Relaxed structures from a DFT study of the reaction MoO2I2* → MoO2I* + I* on Mo(110) precovered with 10.7 O per nm²

They can include metastable forms and reference structures, such as a clean host or a free molecule. Learned potentials proposed many of the starting structures, and made any amorphous part.

A slab (Mo64O12), relaxed in rev-vdW-DF2 with the first 32 atoms held:
76
Lattice="10.9074 0 0 -3.6358 10.2836 0 0 0 25" pbc="T T F"
Mo 0 0 6
Mo 2.727 0 6
Mo 5.454 0 6
Mo 8.181 0 6
Mo -0.909 2.571 6
Mo 1.818 2.571 6
Mo 4.545 2.571 6
Mo 7.272 2.571 6
Mo -1.818 5.142 6
Mo 0.909 5.142 6
Mo 3.636 5.142 6
Mo 6.363 5.142 6
Mo -2.727 7.713 6
Mo 0 7.713 6
Mo 2.727 7.713 6
Mo 5.454 7.713 6
Mo 0.909 1.285 8.226
Mo 3.636 1.285 8.226
Mo 6.363 1.285 8.226
Mo 9.089 1.285 8.226
Mo 0 3.856 8.226
Mo 2.727 3.856 8.226
Mo 5.454 3.856 8.226
Mo 8.181 3.856 8.226
Mo -0.909 6.427 8.226
Mo 1.818 6.427 8.226
Mo 4.545 6.427 8.226
Mo 7.272 6.427 8.226
Mo -1.818 8.998 8.226
Mo 0.909 8.998 8.226
Mo 3.636 8.998 8.226
Mo 6.363 8.998 8.226
Mo -0.878 2.549 10.435
Mo 1.833 2.546 10.442
Mo -3.608 10.277 10.442
Mo -0.873 10.258 10.428
Mo 4.561 2.543 10.485
Mo 7.31 2.544 10.486
Mo -1.78 5.115 10.486
Mo 0.919 5.125 10.469
Mo 3.65 5.129 10.482
Mo 6.398 5.117 10.496
Mo -2.695 7.707 10.485
Mo 0.018 7.703 10.477
Mo 2.733 7.708 10.484
Mo 5.47 7.704 10.482
Mo 1.833 10.27 10.477
Mo 4.564 10.28 10.469
Mo 0.959 1.25 12.55
Mo 6.452 1.211 12.726
Mo 9.209 1.16 12.664
Mo 3.659 1.314 12.684
Mo 8.365 3.726 12.725
Mo 0.158 3.785 12.664
Mo 5.6 3.807 12.723
Mo 2.847 3.874 12.652
Mo 7.367 6.306 12.723
Mo -0.809 6.368 12.726
Mo 1.904 6.421 12.725
Mo 4.639 6.361 12.745
Mo 3.67 8.919 12.725
Mo 6.386 8.879 12.652
Mo -1.837 8.967 12.684
Mo 0.89 9.011 12.759
O 7.852 0.313 13.87
O 4.953 0.386 13.886
O 4.103 2.928 13.862
O 6.948 2.857 13.883
O 0.505 5.348 13.87
O 5.958 5.428 13.928
O 8.712 5.352 13.883
O 3.21 5.454 13.896
O 5.017 8.01 13.896
O 7.697 8.01 13.863
O -0.531 8.057 13.886
O 2.241 8.056 13.919
